BaAlSiN3 (P21)

This crystal was built from CaAlSiN3 (P21; itself a constructed crystal) by replacing Ca by Ba.

We optimised the atoms and lattice with plane-wave HSE06 in our DFT code, keeping the symmetry. We then ran G0W0@HSE06 (VASP) on the result. For comparison we relaxed it with r2SCAN (our DFT code) and the machine-learned potential PET-MAD-S 1.6.

Computing times, on virtual CPUs of a shared AMD EPYC server
Method | k-points | One run
HSE06 (our DFT code) | 3×3×3 | 52 s on 1 CPU
r2SCAN (our DFT code) | 6×5×6 | 79 s on 1 CPU
MS-B86bl (VASP) | 6×5×6 | not given
r2SCAN+rVV10 (our DFT code) | 6×5×6 | 48 s on 1 CPU
HSEsol (our DFT code) | 3×3×3 | 49 s on 1 CPU
G0W0@HSE06 (VASP) | 3×2×3 | not given
evGW0@r2SCAN (VASP) | 3×2×3 | not given
G0W0+BSE (VASP) | 5×5×5 | not given
PET-MAD-S 1.6 | n/a | under 1 s on 1 CPU
One run is the wall time to compute the 12-atom cell from scratch, at fixed geometry with those k-points, plus any analysis of its bands, orbitals and charges, which differs between methods. Semilocal runs correct the energies, forces and stresses of HSE06 (our DFT code) and HSEsol (our DFT code) for a coarse k-mesh, and a single run's time leaves them out. The time of a method with +BSE in its name includes its semilocal bands and screening, but not the run whose gap it borrows.

The G0W0@HSE06 gap is rough, as its basis and k-mesh aren't fully converged. The HSE06 k-mesh is coarse, which can put its gap about 0.05 eV off.

The crystal is monoclinic (P21). Its primitive cell in POSCAR format:
BaAlSiN3
1.0
5.8776 0 -0.0093
0 5.2226 0
-2.9231 0 4.9485
N Al Si Ba
6 2 2 2
Direct
0.1553 0.6303 0.5229
0.8447 0.1303 0.4771
0.3319 0.9814 0.0189
0.6681 0.4814 0.9811
0.3865 0.1533 0.517
0.6135 0.6533 0.483
0.1815 0.9729 0.6465
0.8185 0.4729 0.3535
0.4626 0.4792 0.6383
0.5374 0.9792 0.3617
0.1763 0.4805 0.9998
0.8237 0.9805 0.0002

Property | Method and value
Band gap (eV) | HSE06 gives 4.11, G0W0@HSE06 gives 4.48, r2SCAN gives 3.42
Formation energy (eV/atom) | HSE06 gives −1.254, r2SCAN gives −1.391, PET-MAD-S 1.6 gives −1.433
Volume per atom (Å³) | HSE06 gives 12.65, r2SCAN gives 12.73, PET-MAD-S 1.6 gives 12.73
Bulk modulus (GPa) | PET-MAD-S 1.6 gives 161
Harmonic-mean electron mass (m_e) | r2SCAN gives 0.545
Harmonic-mean hole mass (m_e) | r2SCAN gives 0.96

In HSE06 the gap is indirect. The self-consistent evGW0@r2SCAN in the program VASP gives a band gap of 4.18 eV. Excitons were added by the Bethe-Salpeter equation (G0W0+BSE, in VASP), on r2SCAN bands moved rigidly to the gap of G0W0@HSE06. The equation's k-mesh and limited bands can put its refractive index 5% off, or 10% near the absorption edge. Too narrow a borrowed gap puts the excitons too low by as much, and an index too high. In G0W0+BSE, the mean refractive index at 589 nm is 2.32.

At 0 K, HSE06 finds no imaginary vibration at the zone centre.